Relaxed structures from a DFT study of Ni on Si's site at the Si core of the basal 30° Shockley partial in SiC (P63mc)

They can include metastable forms and reference structures, such as a clean host or a free molecule. Learned potentials proposed many of the starting structures, and made any amorphous part.

The defect in the dipole's cell (C448NiSi447, charge -1, net moment 1 μB), relaxed in r2SCAN:
896
Lattice="19.1785 -20.1684 -0.681 18.2296 20.1684 0.7312 0 0 12.3107" pbc="T T T"
C 20.705 -0.312 0.024
C 25.894 -0.298 0.025
Si 11.868 0.265 0.049
Si 17.146 0.311 0.039
Si 20.818 -2.199 0.143
C 15.394 -0.33 0.092
C 17.274 -17.956 0.183
Si 20.835 -17.333 0.189
C 20.889 -15.442 0.244
C 20.896 -5.354 0.247
Si 19.106 -4.728 0.233
C 19.05 -2.834 0.165
C 24.428 -2.809 0.2
Si 15.491 -2.219 0.197
Si 26.22 -2.121 0.231
C 15.556 -15.433 0.278
Si 19.113 -14.809 0.254
C 19.142 -12.913 0.287
C 24.502 -12.927 0.312
Si 15.585 -12.288 0.321
Si 20.926 -12.289 0.289
C 15.593 -10.403 0.324
C 20.932 -10.398 0.302
Si 17.369 -9.772 0.301
Si 22.714 -9.762 0.323
C 17.362 -7.879 0.286
C 22.706 -7.862 0.319
Si 15.582 -7.261 0.3
Si 20.919 -7.243 0.286
C 15.562 -5.375 0.274
Si 13.782 -4.757 0.313
Si 24.471 -4.695 0.284
C 13.741 -2.863 0.278
Si 10.249 -2.319 0.338
C 13.808 -12.902 0.362
C 10.258 -10.392 0.428
C 26.288 -10.404 0.384
Si 12.037 -9.777 0.375
Si 28.071 -9.766 0.449
C 12.033 -7.893 0.357
Si 10.253 -7.288 0.418
Si 26.284 -7.209 0.392
C 10.249 -5.415 0.422
C 26.278 -5.303 0.362
C 28.066 -7.857 0.474
Si 8.479 -4.787 0.495
Si 29.888 -4.691 0.537
C 8.486 -2.907 0.535
C 31.669 -5.349 0.59
C 29.931 -2.804 0.595
Si 4.997 -2.222 0.648
Si 8.667 0.247 0.591
C 3.22 -2.845 0.661
Si 31.739 -2.177 0.677
C 5.074 -0.328 0.746
C 31.873 -0.287 0.825
Si 3.325 0.312 0.772
Si 35.419 0.321 0.827
Si 30.105 0.364 0.826
C 3.426 2.203 0.869
Si 7.051 2.787 0.936
Si 33.741 2.845 0.95
C 8.848 2.114 0.989
C 30.227 2.256 1.013
C 7.091 4.685 0.994
Si 5.304 5.338 0.961
Si 7.112 7.862 1.039
Si 28.49 2.953 1.114
Si 10.699 5.297 1.122
Si 32.018 5.374 1.063
C 10.69 7.212 1.123
C 28.496 4.826 1.17
Si 26.716 5.412 1.243
C 26.71 7.295 1.236
Si 12.473 7.854 1.206
Si 28.489 7.899 1.174
C 12.464 9.754 1.215
Si 24.927 10.396 1.229
C 24.928 12.279 1.224
Si 12.47 12.928 1.244
C 24.978 2.253 1.333
C 12.498 4.684 1.26
C 23.178 4.756 1.331
Si 16.078 5.35 1.331
Si 21.405 5.373 1.349
C 16.052 7.246 1.285
C 21.383 7.266 1.314
Si 17.829 7.876 1.307
Si 23.155 7.894 1.288
C 17.818 9.766 1.293
C 23.149 9.776 1.268
Si 14.248 10.392 1.26
Si 19.597 10.399 1.293
C 14.252 12.292 1.279
C 19.603 12.293 1.299
Si 17.826 12.916 1.306
Si 23.158 12.907 1.27
C 17.851 14.805 1.335
C 23.173 14.791 1.299
Si 16.078 15.441 1.332
Si 21.409 15.43 1.334
C 14.341 2.19 1.427
C 19.704 2.216 1.439
Si 12.525 2.786 1.357
Si 17.919 2.837 1.435
Si 23.22 2.867 1.385
C 17.865 4.726 1.364
C 16.131 17.335 1.391
Si 17.919 17.965 1.41
Si 19.806 0.32 1.548
Si 25.033 0.354 1.48
C 18.004 19.86 1.488
C 18.056 -0.322 1.584
C 23.305 -0.299 1.569
Si 14.453 0.298 1.605
C 19.933 -17.959 1.713
Si 18.167 -17.328 1.73
C 16.392 -2.846 1.736
C 21.723 -2.826 1.706
Si 18.15 -2.21 1.693
Si 23.496 -2.18 1.701
C 12.662 -0.352 1.697
C 18.218 -15.438 1.787
Si 16.447 -14.805 1.817
Si 21.793 -14.815 1.793
C 21.82 -12.916 1.825
Si 18.252 -12.29 1.831
Si 23.607 -12.293 1.849
C 18.261 -10.401 1.839
Si 20.039 -9.767 1.838
C 14.695 -7.88 1.848
C 20.03 -7.872 1.826
Si 18.248 -7.253 1.818
C 18.224 -5.365 1.784
C 23.578 -5.338 1.826
Si 16.441 -4.739 1.796
Si 21.78 -4.718 1.781
C 27.194 -2.739 1.834
Si 12.828 -2.235 1.81
C 16.473 -12.911 1.851
Si 12.924 -12.277 1.912
C 12.928 -10.397 1.905
C 23.61 -10.397 1.869
Si 14.702 -9.772 1.866
Si 25.394 -9.759 1.913
C 25.387 -7.85 1.921
Si 12.913 -7.268 1.884
Si 23.597 -7.23 1.864
C 12.894 -5.38 1.869
Si 11.113 -4.76 1.944
Si 27.184 -4.657 1.91
Si 9.365 -9.778 1.975
C 9.362 -7.9 1.962
Si 7.589 -7.279 2.022
Si 28.963 -7.221 2.031
C 7.597 -5.402 2.045
C 28.971 -5.321 2.046
C 11.066 -2.833 1.952
Si 5.838 -4.751 2.104
Si 7.665 -2.26 2.116
Si 29.028 -2.153 2.116
Si 32.576 -4.716 2.15
C 5.876 -2.857 2.161
C 32.628 -2.821 2.214
Si 2.346 -2.209 2.211
C 7.827 -0.368 2.194
Si 34.425 -2.198 2.256
C 2.421 -0.314 2.288
Si 0.667 0.319 2.308
Si 6.026 0.287 2.275
Si 27.551 0.54 2.28
C 29.203 -0.273 2.376
C 34.519 -0.304 2.355
Si 32.752 0.332 2.377
C 6.126 2.174 2.442
Si 4.344 2.82 2.425
C 32.851 2.222 2.486
Si 31.096 2.863 2.546
C 4.396 4.713 2.484
Si 9.782 2.727 2.62
C 9.792 4.645 2.625
C 31.131 4.754 2.61
Si 8.001 5.31 2.558
C 8.008 7.221 2.583
C 27.604 2.343 2.679
Si 29.371 5.414 2.691
C 29.379 7.296 2.706
Si 9.793 7.851 2.652
C 9.787 9.755 2.678
Si 11.569 10.395 2.744
Si 25.842 2.915 2.827
C 25.826 4.79 2.804
Si 13.396 5.33 2.801
C 13.375 7.231 2.761
C 24.043 7.282 2.825
Si 15.155 7.867 2.812
Si 20.494 7.884 2.85
Si 25.82 7.899 2.779
C 15.143 9.76 2.806
C 20.486 9.771 2.831
C 25.815 9.776 2.76
Si 16.925 10.395 2.829
Si 22.263 10.401 2.811
C 11.568 12.301 2.769
C 16.931 12.292 2.84
C 22.267 12.29 2.811
Si 15.15 12.918 2.827
Si 20.495 12.914 2.838
C 11.607 2.135 2.899
C 22.348 2.231 2.948
C 15.191 4.714 2.871
C 20.525 4.737 2.901
Si 18.746 5.361 2.896
Si 24.055 5.394 2.851
C 18.72 7.256 2.853
C 15.175 14.809 2.856
C 20.516 14.801 2.867
Si 18.747 15.436 2.883
C 18.795 17.33 2.939
C 26.029 -0.252 3.027
C 17.037 2.206 2.984
Si 15.24 2.824 2.955
Si 20.575 2.848 2.965
C 15.403 -0.334 3.137
C 20.684 -0.312 3.114
Si 17.15 0.31 3.098
Si 22.428 0.335 3.075
C 19.045 -2.835 3.247
Si 20.811 -2.199 3.224
C 17.273 -17.955 3.259
Si 20.837 -17.333 3.264
C 20.89 -15.442 3.321
Si 19.115 -14.808 3.331
C 15.562 -5.376 3.349
C 20.893 -5.355 3.327
Si 19.103 -4.729 3.313
C 13.742 -2.867 3.335
C 24.439 -2.792 3.275
Si 15.491 -2.223 3.263
Si 26.227 -2.121 3.294
Si 11.793 0.254 3.298
C 15.557 -15.432 3.355
C 13.809 -12.902 3.439
C 19.143 -12.913 3.364
C 24.5 -12.924 3.39
Si 15.586 -12.288 3.397
Si 20.926 -12.289 3.366
C 15.593 -10.403 3.398
C 20.932 -10.398 3.38
Si 17.369 -9.772 3.378
Si 22.714 -9.763 3.402
C 12.033 -7.893 3.434
C 17.362 -7.879 3.362
C 22.704 -7.864 3.398
Si 15.583 -7.262 3.377
Si 20.918 -7.244 3.365
C 26.277 -5.305 3.441
Si 13.783 -4.759 3.386
Si 24.475 -4.691 3.362
C 10.256 -10.39 3.506
C 26.288 -10.404 3.462
Si 12.036 -9.776 3.451
Si 28.07 -9.767 3.527
Si 10.252 -7.289 3.486
Si 26.283 -7.211 3.471
C 10.247 -5.417 3.493
C 28.066 -7.857 3.552
Si 8.476 -4.792 3.584
Si 29.886 -4.69 3.615
C 8.474 -2.918 3.646
Si 10.229 -2.317 3.598
C 31.667 -5.346 3.667
C 3.22 -2.845 3.733
C 29.924 -2.79 3.674
Si 4.999 -2.222 3.717
Si 31.737 -2.182 3.755
C 5.084 -0.327 3.789
Si 3.33 0.312 3.829
Si 8.594 0.262 3.841
C 31.831 -0.288 3.901
Si 35.42 0.323 3.901
C 3.43 2.202 3.943
Si 30.064 0.365 3.958
Si 7.037 2.803 4.021
Si 33.741 2.847 4.025
Si 5.3 5.343 4.04
C 8.813 2.138 4.085
C 30.199 2.245 4.088
C 7.083 4.695 4.073
Si 32.02 5.375 4.139
Si 7.111 7.861 4.117
C 10.218 -0.507 4.161
Si 28.463 2.91 4.212
C 28.481 4.791 4.239
Si 10.701 5.298 4.197
C 10.691 7.212 4.2
C 12.503 4.688 4.331
Si 26.711 5.409 4.322
C 26.71 7.292 4.313
Si 12.473 7.854 4.283
Si 28.488 7.903 4.25
C 12.464 9.754 4.292
C 23.15 9.776 4.345
Si 14.248 10.392 4.338
Si 24.927 10.397 4.306
C 24.929 12.28 4.3
Si 12.469 12.928 4.321
Si 23.159 12.907 4.345
C 24.994 2.262 4.404
Si 12.538 2.796 4.428
C 17.864 4.725 4.443
C 23.181 4.754 4.408
Si 16.077 5.349 4.41
Si 21.406 5.372 4.427
C 16.052 7.246 4.363
C 21.384 7.265 4.391
Si 17.828 7.876 4.385
Si 23.155 7.894 4.365
C 17.817 9.766 4.371
Si 19.597 10.399 4.371
C 14.251 12.293 4.356
C 19.603 12.292 4.377
Si 17.826 12.916 4.384
C 17.852 14.805 4.413
C 23.174 14.791 4.372
Si 16.078 15.44 4.409
Si 21.409 15.431 4.409
Si 25.107 0.37 4.527
C 14.357 2.191 4.5
C 19.701 2.216 4.521
Si 17.916 2.835 4.515
Si 23.223 2.865 4.46
C 16.132 17.334 4.466
Si 17.92 17.965 4.487
C 23.355 -0.289 4.612
Si 19.792 0.32 4.632
C 18.004 19.86 4.566
C 18.036 -0.32 4.668
Si 14.537 0.297 4.668
C 19.937 -17.959 4.789
Si 18.169 -17.329 4.806
C 16.381 -2.843 4.816
C 21.729 -2.821 4.78
Si 18.142 -2.209 4.772
Si 23.503 -2.173 4.775
C 12.848 -0.367 4.754
C 18.219 -15.438 4.864
Si 16.448 -14.804 4.894
Si 21.79 -14.811 4.871
C 16.473 -12.91 4.928
C 21.818 -12.914 4.904
Si 18.252 -12.289 4.909
Si 23.606 -12.293 4.927
C 18.26 -10.401 4.916
C 23.61 -10.397 4.947
Si 14.707 -9.778 4.943
Si 20.038 -9.767 4.916
C 14.705 -7.894 4.925
C 20.029 -7.872 4.905
Si 18.246 -7.252 4.896
Si 23.597 -7.23 4.94
C 12.927 -5.419 4.946
C 18.221 -5.364 4.863
C 23.579 -5.337 4.9
Si 16.436 -4.738 4.874
Si 21.783 -4.716 4.858
C 27.191 -2.732 4.907
Si 12.874 -2.262 4.884
Si 12.924 -12.277 4.987
C 12.928 -10.397 4.983
Si 25.394 -9.759 4.992
C 9.365 -7.892 5.041
C 25.387 -7.849 4.999
Si 12.93 -7.288 4.962
Si 11.154 -4.839 5.019
Si 27.184 -4.656 4.985
C 11.167 -3.009 5.021
Si 9.366 -9.774 5.053
Si 7.588 -7.28 5.102
Si 28.963 -7.221 5.108
C 7.589 -5.406 5.125
C 28.971 -5.319 5.123
Si 5.828 -4.757 5.182
Si 32.579 -4.718 5.227
C 5.843 -2.87 5.241
Si 7.601 -2.252 5.198
Si 29.017 -2.142 5.21
C 32.633 -2.824 5.286
Si 2.354 -2.209 5.288
Si 34.429 -2.199 5.329
C 7.615 -0.358 5.295
C 2.441 -0.313 5.364
C 34.521 -0.304 5.421
Si 0.677 0.318 5.383
Si 5.929 0.303 5.366
Si 32.76 0.333 5.443
C 29.152 -0.256 5.488
C 6.102 2.188 5.522
Si 4.334 2.832 5.506
C 32.847 2.223 5.556
Si 31.092 2.863 5.624
C 4.389 4.721 5.562
Si 8.003 5.311 5.635
Si 9.8 2.74 5.687
C 9.797 4.653 5.702
C 31.128 4.753 5.682
C 8.009 7.222 5.662
Si 9.793 7.85 5.73
C 27.589 2.369 5.777
Si 29.369 5.411 5.759
C 13.374 7.229 5.839
C 29.377 7.292 5.775
C 9.787 9.755 5.756
C 25.816 9.777 5.837
Si 11.569 10.395 5.821
C 11.568 12.301 5.846
C 10.244 -0.516 5.901
Si 25.837 2.925 5.912
C 25.822 4.796 5.885
Si 13.394 5.326 5.882
Si 24.053 5.397 5.931
C 18.722 7.255 5.931
C 24.043 7.283 5.903
Si 15.154 7.866 5.89
Si 20.496 7.883 5.928
Si 25.82 7.9 5.857
C 15.143 9.759 5.884
C 20.486 9.77 5.909
Si 16.925 10.395 5.907
Si 22.263 10.401 5.889
C 16.931 12.291 5.918
C 22.268 12.291 5.889
Si 15.151 12.918 5.905
Si 20.496 12.915 5.916
C 15.177 14.809 5.933
C 20.518 14.802 5.945
C 11.638 2.154 5.958
C 22.36 2.23 6.024
Si 15.237 2.823 6.037
Si 20.581 2.846 6.042
C 15.19 4.713 5.952
C 20.529 4.736 5.979
Si 18.748 5.36 5.973
Si 18.749 15.437 5.96
C 18.799 17.331 6.015
C 25.943 -0.286 6.076
Si 22.46 0.335 6.138
C 17.035 2.206 6.067
C 15.394 -0.33 6.25
C 20.707 -0.311 6.183
Si 11.869 0.265 6.205
Si 17.145 0.311 6.197
Si 27.587 0.551 6.152
C 17.273 -17.955 6.333
Si 20.835 -17.332 6.344
C 19.05 -2.834 6.322
Si 20.818 -2.199 6.3
C 15.555 -15.431 6.43
C 20.889 -15.442 6.399
Si 19.114 -14.809 6.409
C 19.142 -12.913 6.442
Si 20.926 -12.289 6.444
C 17.362 -7.879 6.442
Si 20.918 -7.243 6.442
C 15.561 -5.376 6.43
C 20.895 -5.353 6.404
Si 19.105 -4.728 6.39
Si 24.472 -4.695 6.44
C 13.741 -2.863 6.434
C 24.429 -2.801 6.353
Si 15.491 -2.219 6.354
Si 26.208 -2.137 6.368
C 13.808 -12.902 6.515
C 24.502 -12.927 6.468
Si 15.585 -12.288 6.476
C 15.593 -10.403 6.479
C 20.932 -10.398 6.458
C 26.288 -10.404 6.539
Si 12.036 -9.777 6.53
Si 17.369 -9.772 6.457
Si 22.714 -9.762 6.479
C 12.033 -7.893 6.512
C 22.705 -7.862 6.476
Si 15.582 -7.261 6.455
Si 26.284 -7.209 6.549
C 26.279 -5.3 6.518
Si 13.781 -4.757 6.469
Si 10.249 -2.319 6.493
C 10.257 -10.393 6.582
Si 28.071 -9.766 6.604
C 28.066 -7.855 6.629
Si 10.253 -7.288 6.573
C 10.249 -5.415 6.577
C 31.672 -5.349 6.744
Si 8.479 -4.787 6.651
Si 29.892 -4.694 6.692
C 8.486 -2.907 6.69
C 29.939 -2.799 6.743
Si 8.667 0.247 6.747
C 3.219 -2.845 6.817
Si 4.997 -2.222 6.803
Si 31.752 -2.188 6.83
C 5.074 -0.328 6.901
Si 3.325 0.312 6.927
C 31.885 -0.295 6.967
Si 30.145 0.347 7.038
Si 35.424 0.323 6.973
C 3.426 2.202 7.024
C 8.848 2.114 7.144
Si 7.051 2.787 7.091
Si 33.74 2.847 7.1
C 7.091 4.685 7.149
Si 5.304 5.338 7.117
C 30.207 2.245 7.165
Si 32.018 5.375 7.216
Si 7.112 7.861 7.195
Si 28.482 2.966 7.299
C 28.493 4.824 7.317
Si 10.699 5.297 7.278
C 10.69 7.212 7.279
Si 28.489 7.899 7.328
C 12.498 4.684 7.415
Si 26.713 5.414 7.403
C 16.053 7.246 7.44
C 26.71 7.295 7.391
Si 12.473 7.854 7.361
Si 23.156 7.893 7.445
C 12.464 9.754 7.37
C 17.818 9.765 7.448
C 23.15 9.775 7.423
Si 14.248 10.392 7.416
Si 19.597 10.399 7.449
Si 24.927 10.396 7.385
C 14.252 12.292 7.434
C 24.928 12.279 7.379
Si 12.471 12.927 7.399
Si 23.158 12.907 7.425
C 25.003 2.251 7.489
Si 12.525 2.786 7.512
Si 23.23 2.862 7.544
C 17.866 4.726 7.52
C 23.184 4.752 7.487
Si 16.079 5.35 7.487
Si 21.408 5.37 7.506
C 21.385 7.264 7.469
Si 17.829 7.876 7.462
C 19.603 12.292 7.454
Si 17.827 12.916 7.461
C 17.852 14.805 7.49
C 23.173 14.791 7.455
Si 16.079 15.44 7.486
Si 21.409 15.43 7.489
C 16.132 17.335 7.542
Si 25.084 0.352 7.631
C 14.34 2.19 7.583
C 19.708 2.216 7.597
Si 17.921 2.836 7.591
Si 17.921 17.965 7.563
C 18.006 19.86 7.637
C 18.061 -0.321 7.741
C 23.348 -0.297 7.706
Si 19.812 0.32 7.707
Si 18.151 -2.21 7.849
Si 14.452 0.298 7.762
C 19.933 -17.959 7.867
Si 18.167 -17.329 7.883
C 18.217 -15.439 7.941
Si 21.793 -14.815 7.948
C 18.225 -5.364 7.94
Si 21.783 -4.716 7.937
C 16.393 -2.846 7.892
C 21.73 -2.822 7.861
Si 23.505 -2.181 7.861
C 12.662 -0.352 7.853
Si 16.446 -14.805 7.971
C 16.472 -12.912 8.005
C 21.82 -12.916 7.981
Si 18.252 -12.29 7.986
Si 23.607 -12.293 8.004
C 18.26 -10.401 7.994
C 23.61 -10.397 8.024
Si 14.702 -9.772 8.021
Si 20.039 -9.767 7.994
C 14.694 -7.881 8.003
C 20.03 -7.872 7.982
Si 12.913 -7.268 8.039
Si 18.248 -7.252 7.974
Si 23.598 -7.229 8.019
C 12.894 -5.38 8.024
C 23.581 -5.335 7.981
Si 16.441 -4.739 7.951
C 27.207 -2.719 7.981
Si 12.828 -2.235 7.965
Si 12.924 -12.277 8.066
C 12.928 -10.397 8.06
Si 9.365 -9.779 8.131
Si 25.394 -9.758 8.069
C 9.362 -7.901 8.118
C 25.387 -7.848 8.077
Si 11.113 -4.76 8.1
Si 27.191 -4.65 8.064
C 11.066 -2.833 8.107
Si 7.589 -7.279 8.178
Si 28.964 -7.221 8.186
C 7.597 -5.402 8.2
C 28.974 -5.319 8.2
Si 5.838 -4.751 8.259
Si 32.579 -4.719 8.307
C 5.875 -2.857 8.316
Si 7.665 -2.26 8.272
Si 29.06 -2.155 8.291
C 7.827 -0.368 8.35
C 32.636 -2.825 8.367
Si 2.346 -2.209 8.366
Si 34.432 -2.198 8.408
C 2.42 -0.314 8.443
Si 6.025 0.287 8.43
C 34.539 -0.305 8.498
Si 0.666 0.319 8.462
Si 32.783 0.332 8.528
Si 27.655 0.546 8.529
C 29.299 -0.293 8.579
C 6.126 2.174 8.598
C 32.856 2.224 8.631
Si 4.344 2.82 8.581
C 4.395 4.713 8.639
Si 31.099 2.864 8.708
Si 8.001 5.31 8.713
C 8.008 7.221 8.739
Si 9.781 2.727 8.775
C 9.792 4.645 8.78
C 31.131 4.755 8.759
Si 29.371 5.414 8.85
Si 9.793 7.851 8.807
C 9.787 9.755 8.833
C 27.633 2.367 8.866
C 13.376 7.231 8.916
C 29.379 7.296 8.857
Si 25.821 7.898 8.938
C 25.816 9.775 8.916
Si 11.569 10.395 8.899
C 11.569 12.301 8.924
Si 25.865 2.91 9.001
C 15.191 4.714 9.026
C 25.832 4.787 8.962
Si 13.396 5.33 8.957
Si 24.06 5.391 9.01
C 18.722 7.255 9.008
C 24.045 7.279 8.981
Si 15.155 7.867 8.967
Si 20.496 7.883 9.005
C 15.144 9.759 8.961
C 20.486 9.77 8.987
Si 16.925 10.395 8.984
Si 22.263 10.4 8.967
C 16.931 12.291 8.996
C 22.267 12.29 8.967
Si 15.152 12.917 8.983
Si 20.495 12.914 8.994
C 15.178 14.808 9.011
C 20.516 14.801 9.023
Si 18.747 15.437 9.038
C 11.607 2.135 9.054
C 17.037 2.206 9.139
C 22.363 2.229 9.104
Si 15.241 2.824 9.111
Si 20.584 2.845 9.121
C 20.529 4.735 9.057
Si 18.749 5.36 9.051
C 18.794 17.331 9.093
C 26.073 -0.245 9.186
Si 22.464 0.334 9.231
C 15.403 -0.334 9.293
C 20.708 -0.31 9.266
Si 17.151 0.31 9.253
C 17.274 -17.956 9.413
Si 20.836 -17.333 9.42
C 19.051 -2.833 9.402
C 24.45 -2.786 9.429
Si 15.492 -2.223 9.418
Si 20.819 -2.198 9.381
C 15.556 -15.432 9.509
C 20.889 -15.442 9.476
Si 19.113 -14.81 9.486
C 19.142 -12.913 9.52
C 24.5 -12.924 9.545
Si 20.925 -12.29 9.521
C 20.932 -10.399 9.535
Si 17.369 -9.772 9.534
C 17.362 -7.879 9.517
Si 15.583 -7.262 9.533
Si 20.918 -7.243 9.52
C 15.562 -5.376 9.504
C 20.895 -5.353 9.482
Si 13.783 -4.759 9.541
Si 19.105 -4.728 9.468
Si 24.481 -4.686 9.518
C 13.742 -2.867 9.49
Si 26.246 -2.115 9.459
Si 11.792 0.254 9.453
C 13.809 -12.901 9.593
Si 15.585 -12.288 9.552
C 15.593 -10.403 9.554
C 26.288 -10.404 9.617
Si 12.036 -9.777 9.607
Si 22.714 -9.763 9.557
C 12.033 -7.893 9.589
C 22.705 -7.864 9.553
Si 10.252 -7.289 9.641
Si 26.286 -7.207 9.626
C 10.247 -5.417 9.648
C 26.283 -5.298 9.594
C 10.257 -10.392 9.661
Si 28.071 -9.766 9.682
C 28.067 -7.855 9.707
Si 8.476 -4.792 9.74
C 31.673 -5.351 9.823
Si 29.893 -4.696 9.774
C 8.474 -2.918 9.801
C 29.942 -2.811 9.83
Si 10.229 -2.317 9.754
C 3.22 -2.844 9.888
Si 4.999 -2.222 9.872
Si 31.751 -2.179 9.912
C 5.083 -0.327 9.944
C 31.909 -0.291 10.043
Si 3.328 0.311 9.985
Si 8.594 0.262 9.996
Si 30.152 0.349 10.128
Si 35.424 0.321 10.059
C 3.429 2.202 10.099
C 8.812 2.138 10.24
C 30.231 2.246 10.243
Si 7.036 2.803 10.176
Si 33.742 2.845 10.181
C 7.083 4.695 10.229
Si 5.3 5.343 10.195
C 10.218 -0.507 10.316
Si 32.019 5.375 10.295
Si 7.111 7.861 10.272
Si 28.487 2.903 10.41
C 28.494 4.801 10.396
Si 10.701 5.298 10.352
C 10.691 7.212 10.355
Si 12.473 7.854 10.438
Si 28.488 7.9 10.407
C 12.465 9.754 10.448
C 12.503 4.688 10.487
Si 26.719 5.403 10.485
C 16.052 7.245 10.518
C 21.385 7.264 10.546
C 26.711 7.29 10.469
Si 17.829 7.876 10.54
Si 23.157 7.893 10.522
C 17.818 9.765 10.526
C 23.15 9.775 10.5
Si 14.248 10.391 10.494
Si 19.597 10.398 10.526
Si 24.928 10.396 10.462
C 14.253 12.291 10.512
C 19.603 12.292 10.532
C 24.929 12.28 10.455
Si 12.471 12.926 10.478
Si 17.826 12.916 10.539
Si 23.159 12.907 10.501
C 23.174 14.791 10.527
C 25.01 2.261 10.568
Si 12.538 2.796 10.583
Si 23.239 2.86 10.622
C 17.864 4.725 10.597
C 23.185 4.751 10.564
Si 16.077 5.348 10.565
Si 21.41 5.37 10.583
C 17.852 14.805 10.568
Si 16.079 15.441 10.566
Si 21.409 15.431 10.565
C 16.132 17.335 10.623
Si 17.92 17.965 10.643
Si 25.164 0.378 10.729
C 14.357 2.191 10.655
C 19.703 2.215 10.673
Si 17.917 2.835 10.668
C 18.006 19.859 10.721
C 18.041 -0.32 10.819
C 23.385 -0.287 10.775
Si 14.537 0.297 10.823
Si 19.8 0.319 10.783
C 19.936 -17.96 10.946
C 21.736 -2.819 10.936
Si 18.144 -2.209 10.926
Si 23.516 -2.172 10.937
C 12.847 -0.367 10.909
Si 18.168 -17.33 10.963
C 18.218 -15.439 11.02
Si 16.446 -14.806 11.05
Si 21.789 -14.811 11.026
C 18.221 -5.364 11.017
Si 16.436 -4.738 11.029
Si 21.786 -4.714 11.013
C 16.382 -2.842 10.971
Si 12.873 -2.262 11.039
C 16.472 -12.911 11.084
C 21.818 -12.914 11.059
Si 12.924 -12.277 11.144
Si 18.251 -12.29 11.064
Si 23.606 -12.293 11.083
C 12.929 -10.397 11.138
C 18.26 -10.401 11.072
C 23.61 -10.397 11.102
Si 14.707 -9.778 11.099
Si 20.038 -9.768 11.071
Si 25.394 -9.758 11.146
C 14.705 -7.893 11.081
C 20.029 -7.872 11.06
Si 12.93 -7.288 11.117
Si 18.246 -7.252 11.051
Si 23.598 -7.229 11.094
C 12.927 -5.419 11.101
C 23.582 -5.338 11.053
Si 27.188 -4.644 11.144
C 27.198 -2.724 11.068
Si 9.366 -9.775 11.209
C 9.365 -7.892 11.196
C 25.388 -7.848 11.153
Si 11.154 -4.839 11.174
C 11.167 -3.009 11.176
Si 7.588 -7.28 11.257
Si 28.963 -7.22 11.264
C 7.589 -5.407 11.28
C 28.971 -5.321 11.28
Si 5.828 -4.757 11.337
Si 32.578 -4.717 11.385
C 5.843 -2.87 11.396
C 32.633 -2.824 11.448
Si 7.601 -2.252 11.353
Si 2.353 -2.209 11.444
Si 29.041 -2.109 11.357
C 7.615 -0.358 11.45
Si 34.428 -2.198 11.489
C 2.439 -0.314 11.52
Si 0.675 0.317 11.542
Si 5.929 0.303 11.521
C 29.304 -0.285 11.585
C 34.532 -0.305 11.585
Si 32.773 0.329 11.61
C 6.101 2.188 11.678
C 32.859 2.223 11.715
Si 4.333 2.832 11.661
C 4.389 4.721 11.717
Si 9.8 2.74 11.843
Si 31.104 2.865 11.781
C 31.133 4.757 11.838
Si 8.003 5.311 11.79
C 8.009 7.222 11.817
C 27.624 2.387 11.949
C 9.797 4.653 11.857
Si 29.371 5.412 11.919
C 29.379 7.295 11.934
Si 9.793 7.85 11.885
C 9.787 9.755 11.911
C 25.823 4.791 12.042
Si 13.394 5.326 12.037
C 13.374 7.229 11.995
Si 15.154 7.866 12.045
Si 25.82 7.898 12.013
C 15.143 9.759 12.039
C 25.817 9.777 11.993
Si 11.569 10.395 11.977
Si 22.263 10.401 12.044
C 11.568 12.301 12.002
C 22.268 12.291 12.044
C 10.244 -0.516 12.056
C 11.638 2.154 12.113
Si 25.88 2.898 12.079
C 15.19 4.713 12.107
C 20.528 4.736 12.133
Si 18.748 5.36 12.128
Si 24.059 5.394 12.086
C 18.721 7.255 12.086
C 24.042 7.283 12.059
Si 20.495 7.883 12.082
C 20.486 9.771 12.064
Si 16.925 10.395 12.062
C 16.931 12.291 12.073
Si 15.151 12.918 12.06
Si 20.495 12.915 12.071
C 15.177 14.809 12.089
C 20.518 14.802 12.1
Si 18.749 15.437 12.117
C 17.035 2.206 12.22
C 22.357 2.229 12.177
Si 15.237 2.823 12.191
Si 20.581 2.845 12.195
C 18.798 17.331 12.172
Si 22.461 0.333 12.295
Ni 27.624 0.44 12.274
